Relaxed structures: W(110) on Y2SiO5(−111) (X2 oxyorthosilicate structure)

The metal film is strained to fit the substrate, and the learned potential PET-MAD placed it. DFT then relaxed the substrate's upper half and the film's two nearest planes, with the rest of the film rigid.

The substrate's slab alone (40 O, 8 Si and 16 Y atoms), relaxed in r2SCAN+rVV10:
64
Lattice="0.0849 7.9403 0 -9.5375 0 0 0 0 30.4318" pbc="T T F"
O -7.999 5.93 5.5
O -3.49 0.671 5.676
Y -0.515 5.414 5.823
Y -7.879 0.114 6.346
O -2.186 4.026 6.317
O -5.55 6.91 6.27
Si -4.835 0.364 6.511
O -6.074 1.439 6.547
O -0.557 7.296 6.732
O -9.173 1.95 7.126
Y -6.557 5.156 7.059
Y -1.949 1.122 7.151
O -4.619 4.204 7.642
O -9.205 4.611 7.642
Si -2.986 4.218 7.715
O -4.214 0.438 8.06
Si -8.74 3.123 8.179
O -7.638 6.921 8.176
O -7.147 3.366 8.405
O -2.463 5.534 8.537
O -2.709 2.829 8.592
Y -5.153 2.339 9.008
Y -0.366 6.321 9.042
O -1.608 0.215 9.237
O -9.395 2.911 9.652
Si -7.025 7.272 9.664
O -6.86 0.904 9.85
Y -3.55 7.168 9.813
O -5.685 6.387 9.869
Y -1.734 2.018 10.497
O -8.217 6.623 10.564
O -3.86 1.212 10.728
O -5.663 3.31 10.955
O -1.204 5.733 11.053
Y -7.746 2.47 11.176
O -3.724 6.05 11.825
O -2.669 3.578 11.857
Y -5.872 5.274 11.891
O -0.096 1.584 12.039
Si -2.392 5.146 12.003
O -7.893 4.273 12.459
Y -9.06 6.092 12.638
Y -4.352 2.152 12.701
O -6.778 1.659 13.092
O -6.968 6.894 13.172
O -2.35 1.119 13.27
Si -0.756 1.363 13.505
O -1.756 5.51 13.479
O -5.298 4.053 13.631
Si -6.519 0.275 13.98
O -0.213 7.811 14.038
O -4.886 0.275 14.058
Y -7.553 3.36 14.539
O -0.333 2.531 14.566
Y -2.853 7.269 14.61
O -8.865 5.122 14.959
O -3.432 3.04 15.121
Si -4.666 4.121 15.174
Y -1.621 4.372 15.322
O -7.326 0.487 15.371
O -3.85 5.508 15.404
Y -8.901 7.012 15.854
O -6.008 3.819 16.015
O -1.418 6.498 16.172

The strained film alone (44 W atoms), relaxed in r2SCAN+rVV10:
44
Lattice="0.0849 7.9403 0 -9.5375 0 0 0 0 30.4318" pbc="T T F"
W -8.253 0.486 18.188
W -5.644 1.208 18.188
W -3.035 1.93 18.188
W -0.426 2.652 18.188
W -7.355 3.374 18.188
W -4.746 4.096 18.188
W -2.137 4.818 18.188
W -9.066 5.539 18.188
W -6.457 6.261 18.188
W -3.848 6.983 18.188
W -1.239 7.705 18.188
W -3.485 0.485 20.37
W -0.876 1.207 20.37
W -7.804 1.929 20.37
W -5.195 2.651 20.37
W -2.587 3.373 20.37
W 0.022 4.095 20.37
W -6.906 4.817 20.37
W -4.298 5.538 20.37
W -1.689 6.26 20.37
W -8.617 6.982 20.37
W -6.008 7.704 20.37
W -8.253 0.486 22.635
W -5.644 1.208 22.635
W -3.035 1.93 22.635
W -0.426 2.651 22.635
W -7.355 3.373 22.635
W -4.746 4.095 22.635
W -2.137 4.817 22.635
W -9.066 5.539 22.635
W -6.457 6.261 22.635
W -3.848 6.982 22.635
W -1.239 7.704 22.635
W -3.484 0.486 24.87
W -0.875 1.208 24.87
W -7.804 1.93 24.87
W -5.195 2.651 24.87
W -2.586 3.373 24.87
W 0.023 4.095 24.87
W -6.906 4.817 24.87
W -4.297 5.539 24.87
W -1.688 6.261 24.87
W -8.617 6.982 24.87
W -6.008 7.704 24.87
